Relaxed surfaces of Ti4N4O (I4/m)

Miller indices refer to the conventional cell with roughly a = 6.6 Å, c = 4.1 Å. A slab's termination, or an adsorbate's site, needn't be the most stable one. Unless it was free, the lattice is the bulk crystal's, which may come from another functional.

A (310) slab (20 N, 5 O and 20 Ti atoms), relaxed in PBEsol:
45
Lattice="4.115 0 0 2.0575 10.3778 0 0 0 23.1213" pbc="T T F"
N 2.058 0.036 7.231
N 4.115 1.961 7.43
Ti 2.058 6.097 7.441
N 2.058 8.307 7.369
Ti 2.058 2.07 7.521
O 2.058 4.184 7.48
N 4.115 6.341 7.455
Ti 4.115 8.35 7.533
Ti 4.115 0.008 7.569
O 0 -0.001 9.448
Ti 4.115 2.156 9.449
N 2.058 6.232 9.362
N 2.058 2.113 9.453
Ti 2.058 4.189 9.543
Ti 4.115 6.149 9.497
Ti 2.058 8.288 9.531
N 4.115 8.27 9.456
N 4.115 4.144 9.569
Ti 2.058 2.014 11.537
N 4.115 2.086 11.534
N 2.058 8.337 11.55
Ti 4.115 8.334 11.476
Ti 4.115 0.061 11.584
N 2.058 4.117 11.572
Ti 4.115 4.119 11.645
O 4.115 6.227 11.561
N 4.115 10.367 11.588
Ti 2.058 4.165 13.59
Ti 4.115 6.305 13.624
Ti 2.058 8.264 13.578
N 4.115 8.309 13.552
O 2.058 2.076 13.673
N 4.115 4.183 13.665
N 2.058 10.34 13.668
Ti 4.115 10.297 13.672
N 2.058 6.222 13.759
Ti 4.115 0.006 15.601
Ti 2.058 2.068 15.552
Ti 4.115 4.103 15.588
O 2.058 8.269 15.642
N 2.058 0.114 15.691
N 4.115 6.112 15.666
Ti 2.058 6.357 15.68
N 2.058 4.146 15.752
N 4.115 2.04 15.891

A (001) slab (20 N, 5 O and 20 Ti atoms), relaxed in PBEsol:
45
Lattice="6.5635 0 0 0 6.5635 0 0 0 22.9301" pbc="T T F"
O 0 0 7.094
N 2.609 1.186 7.354
N 5.378 2.609 7.354
N 1.186 3.955 7.354
N 3.955 5.378 7.354
Ti 4.546 0.739 7.462
Ti 0.739 2.018 7.462
Ti 5.824 4.546 7.462
Ti 2.018 5.824 7.462
N 4.557 0.675 9.372
N 0.675 2.006 9.372
O 3.282 3.282 9.438
N 5.888 4.557 9.372
N 2.006 5.888 9.372
Ti 2.591 1.341 9.46
Ti 5.223 2.591 9.46
Ti 1.341 3.973 9.46
Ti 3.973 5.223 9.46
O 0 0 11.465
Ti 4.608 0.729 11.465
N 2.625 1.258 11.465
Ti 0.729 1.956 11.465
N 5.306 2.625 11.465
N 1.258 3.939 11.465
Ti 5.835 4.608 11.465
N 3.939 5.306 11.465
Ti 1.956 5.835 11.465
Ti 2.591 1.341 13.47
Ti 5.223 2.591 13.47
O 3.282 3.282 13.492
Ti 1.341 3.973 13.47
Ti 3.973 5.223 13.47
N 4.557 0.675 13.558
N 0.675 2.006 13.558
N 5.888 4.557 13.558
N 2.006 5.888 13.558
Ti 4.546 0.739 15.468
Ti 0.739 2.018 15.468
Ti 5.824 4.546 15.468
Ti 2.018 5.824 15.468
N 2.609 1.186 15.577
N 5.378 2.609 15.577
N 1.186 3.955 15.577
N 3.955 5.378 15.577
O 0 0 15.836

A (100) slab (32 N, 8 O and 32 Ti atoms), relaxed in PBEsol:
72
Lattice="6.5635 0 0 0 8.2301 0 0 0 27.827" pbc="T T F"
O 6.363 0 7.44
N 4.457 2.106 8.018
N 4.457 6.124 8.018
Ti 4.585 0 8.076
Ti 4.343 4.115 8.167
N 2.611 0 8.505
N 2.555 4.115 8.566
Ti 2.662 1.976 8.874
Ti 2.662 6.254 8.874
Ti 0.669 0 9.014
N 0.705 2.069 9.324
N 0.705 6.161 9.324
Ti 0.826 4.115 9.488
Ti 5.339 2.075 9.848
Ti 5.339 6.155 9.848
N 5.305 0 9.889
N 5.322 4.115 9.87
O 3.28 2.021 10.622
O 3.28 6.209 10.622
N 1.231 0 11.32
N 1.277 4.115 11.308
Ti 1.272 1.996 11.401
Ti 1.272 6.234 11.401
Ti 5.824 0 11.877
N 5.885 2.056 11.864
N 5.885 6.174 11.864
Ti 5.839 4.115 11.979
N 3.938 0 12.647
Ti 4.003 2.048 12.609
N 3.931 4.115 12.627
Ti 4.003 6.182 12.609
Ti 1.959 0 13.23
Ti 1.955 4.115 13.211
N 2.008 2.056 13.264
N 2.008 6.174 13.264
O 0.005 0 13.934
O 6.559 4.115 13.893
Ti 4.609 0 14.616
N 4.556 2.059 14.563
Ti 4.605 4.115 14.597
N 4.556 6.171 14.563
N 2.632 0 15.2
Ti 2.56 2.067 15.218
N 2.626 4.115 15.18
Ti 2.56 6.163 15.218
Ti 0.724 0 15.848
N 0.678 2.059 15.963
Ti 0.739 4.115 15.95
N 0.678 6.171 15.963
Ti 5.292 2.119 16.426
Ti 5.292 6.111 16.426
N 5.287 0 16.519
N 5.333 4.115 16.507
O 3.283 2.094 17.205
O 3.283 6.136 17.205
N 1.259 4.115 17.938
N 1.242 0 17.957
Ti 1.225 2.04 17.979
Ti 1.225 6.19 17.979
Ti 5.737 0 18.339
N 5.858 2.046 18.503
N 5.858 6.184 18.503
Ti 5.895 4.115 18.813
Ti 3.902 2.139 18.953
Ti 3.902 6.091 18.953
N 4.008 0 19.261
N 3.952 4.115 19.322
Ti 2.221 0 19.66
N 2.107 2.009 19.809
Ti 1.979 4.115 19.751
N 2.107 6.221 19.809
O 0.201 4.115 20.387

A (110) slab (24 N, 6 O and 24 Ti atoms), relaxed in PBEsol:
54
Lattice="4.115 0 0 0 9.2822 0 0 0 28.6233" pbc="T T F"
O 0 0.223 7.506
N 0 6.606 8.204
Ti 0 1.869 8.313
Ti 2.058 6.742 8.299
N 2.058 2.011 8.404
Ti 0 8.483 9.043
N 0 3.73 9.249
N 2.058 8.38 9.202
Ti 2.058 3.666 9.409
N 2.058 5.679 9.894
N 0 1.034 10.049
Ti 0 5.62 9.962
Ti 2.058 0.886 10.145
N 0 7.377 11
N 2.058 2.773 11.083
Ti 2.058 7.47 11.136
Ti 0 2.844 11.178
O 2.058 0.008 11.971
O 0 4.663 11.974
Ti 2.058 1.904 12.899
Ti 0 6.54 12.854
N 2.058 6.534 12.921
N 0 1.898 12.958
N 2.058 3.687 13.889
Ti 0 3.764 13.92
N 0 8.314 13.895
Ti 2.058 8.384 13.907
Ti 0 0.877 14.704
N 2.058 0.954 14.734
Ti 2.058 5.54 14.716
N 0 5.609 14.729
N 0 2.743 15.665
Ti 2.058 2.737 15.724
N 2.058 7.389 15.702
Ti 0 7.383 15.77
O 0 9.261 16.649
O 2.058 4.633 16.653
Ti 0 1.797 17.445
N 2.058 1.868 17.54
Ti 2.058 6.454 17.487
N 0 6.546 17.624
Ti 2.058 3.755 18.478
N 0 3.607 18.574
N 2.058 8.244 18.73
Ti 0 8.303 18.662
Ti 2.058 0.975 19.215
N 0 0.911 19.374
N 2.058 5.543 19.422
Ti 0 5.44 19.58
N 2.058 2.63 20.219
Ti 0 2.772 20.31
Ti 2.058 7.181 20.325
N 0 7.317 20.419
O 0 4.418 21.117
